Relaxed point defects in CaO (Fm-3m)

Each is one defect in a periodic cell, named by the atoms that it adds and removes. Nearby atoms may have rearranged, and its site needn't be the most stable one. Unless it was free, the lattice is the bulk crystal's, which may come from another functional.

La in place of one Ca atom (Ca26LaO27, charge -1), relaxed in r2SCAN+rVV10:
54
Lattice="-7.17 0 7.17 0 7.17 7.17 -7.17 7.17 0" pbc="T T T"
Ca -4.771 2.394 2.396
O -2.384 2.399 2.398
Ca -7.161 4.774 2.428
O -4.773 4.786 2.398
Ca -2.387 4.79 2.401
Ca -9.566 7.179 2.413
Ca -4.756 7.174 2.417
Ca -7.166 9.587 2.431
O -7.161 7.181 2.476
Ca -7.165 2.416 4.765
O -4.774 2.397 4.786
Ca -9.555 4.792 4.788
O -7.164 4.779 4.794
Ca -4.771 4.792 4.783
O -2.38 4.79 4.791
Ca -11.928 7.174 4.774
O -9.553 7.176 4.79
Ca -7.164 7.178 4.809
O -4.774 7.181 4.793
Ca -9.554 9.564 4.783
O -7.161 9.579 4.798
Ca -9.574 2.414 7.177
O -7.143 2.426 7.183
Ca -11.913 4.777 7.176
O -9.543 4.781 7.18
Ca -7.161 4.809 7.178
O -4.774 4.784 7.176
Ca -2.409 4.771 7.18
La -14.327 7.182 7.184
O -11.863 7.192 7.18
Ca -9.531 7.179 7.176
O -7.159 7.182 7.182
Ca -4.785 7.18 7.18
O -2.451 7.172 7.177
Ca -11.907 9.592 7.174
O -9.544 9.577 7.176
Ca -7.159 9.555 7.182
O -4.776 9.579 7.175
O -7.174 11.938 7.18
O -7.166 4.78 9.564
O -9.551 7.174 9.563
Ca -7.161 7.18 9.557
O -4.772 7.18 9.566
O -11.945 9.567 9.564
Ca -9.554 9.562 9.569
O -7.161 9.58 9.567
Ca -11.943 11.963 9.569
O -9.552 11.958 9.568
Ca -7.16 4.773 11.932
Ca -9.569 7.18 11.94
O -7.163 7.181 11.892
Ca -11.941 9.564 11.953
O -9.554 9.57 11.955
O -11.942 11.955 11.955

La in place of one Ca atom (Ca26LaO27, charge -3, atomic moments summing to 1 μB), loosely relaxed in r2SCAN+rVV10:
54
Lattice="-7.17 0 7.17 0 7.17 7.17 -7.17 7.17 0" pbc="T T T"
Ca -2.383 0 2.382
O -2.399 2.4 2.395
Ca -7.167 4.786 2.382
O -4.767 4.77 2.396
O -7.168 7.169 2.514
O -4.77 2.397 4.772
Ca -9.558 4.779 4.778
O -7.172 4.781 4.777
Ca -4.78 4.782 4.775
O -2.395 4.772 4.771
O -9.557 7.164 4.779
Ca -7.169 7.171 4.792
O -4.781 7.175 4.777
Ca -2.384 7.168 4.782
Ca -9.555 9.556 4.774
O -7.163 9.562 4.777
O -7.175 2.531 7.165
O -9.557 4.779 7.166
Ca -7.165 4.802 7.167
O -4.783 4.783 7.163
Ca -2.382 4.789 7.167
O -11.8 7.161 7.165
Ca -9.533 7.174 7.168
O -7.167 7.17 7.163
Ca -4.801 7.166 7.165
O -2.533 7.179 7.167
Ca -7.172 9.537 7.166
Ca -11.955 9.551 7.168
O -9.553 9.557 7.162
O -4.779 9.561 7.168
O -7.161 11.809 7.166
Ca -11.953 7.17 9.55
Ca -7.168 7.169 9.534
Ca -9.557 9.559 9.549
Ca -7.169 2.382 9.551
Ca -9.556 4.782 9.554
O -7.171 4.779 9.556
Ca -4.779 4.782 9.55
O -9.556 7.167 9.556
O -4.78 7.174 9.554
O -11.942 9.566 9.563
O -7.165 9.559 9.555
Ca -4.78 9.559 9.556
O -9.564 11.944 9.562
O -7.169 7.171 11.814
Ca -4.784 7.171 11.95
Ca -11.947 9.56 11.95
O -9.567 9.567 11.929
O -11.938 11.941 11.93
Ca -7.169 4.788 11.951
Ca -7.166 9.554 11.95
La -7.167 7.169 14.334
Ca -9.55 9.55 14.332
Ca -11.956 11.96 14.333

La in place of one Ca atom (Ca26LaO27, charge -2, atomic moments summing to 1.5 μB), loosely relaxed in r2SCAN+rVV10:
54
Lattice="-7.17 0 7.17 0 7.17 7.17 -7.17 7.17 0" pbc="T T T"
Ca -4.773 2.398 2.395
O -2.389 2.407 2.409
Ca -7.165 4.79 2.394
O -4.764 4.781 2.409
Ca -9.551 7.176 2.396
O -7.161 7.179 2.515
Ca -7.16 2.398 4.794
O -4.764 2.406 4.782
Ca -9.549 4.79 4.793
O -7.163 4.791 4.785
Ca -4.772 4.789 4.791
O -2.389 4.782 4.786
Ca -11.941 7.18 4.791
O -9.551 7.178 4.785
Ca -7.162 7.179 4.808
O -4.773 7.181 4.789
Ca -9.551 9.569 4.791
O -7.16 9.567 4.789
Ca -9.547 2.397 7.177
O -7.175 2.536 7.181
Ca -11.946 4.792 7.178
O -9.555 4.788 7.181
Ca -7.159 4.812 7.176
O -4.775 4.795 7.178
La -14.331 7.179 7.18
O -11.811 7.167 7.181
Ca -9.529 7.182 7.176
O -7.16 7.18 7.181
Ca -4.791 7.177 7.181
O -2.509 7.192 7.177
Ca -7.164 9.548 7.181
Ca -11.948 9.564 7.177
O -9.548 9.564 7.178
O -4.768 9.571 7.177
O -7.148 11.824 7.177
Ca -9.545 11.964 7.18
Ca -9.551 4.789 9.569
O -7.165 4.792 9.568
Ca -11.94 7.181 9.57
O -9.55 7.176 9.568
Ca -7.161 7.179 9.554
O -4.772 7.181 9.572
Ca -14.329 9.569 9.568
O -11.934 9.576 9.572
Ca -9.55 9.568 9.564
O -7.159 9.567 9.572
Ca -11.944 11.959 9.565
O -9.56 11.951 9.575
O -7.161 7.18 11.847
O -9.56 9.577 11.947
O -11.933 11.951 11.948
Ca -9.553 7.177 11.957
Ca -11.944 9.568 11.959
Ca -14.334 11.96 11.959
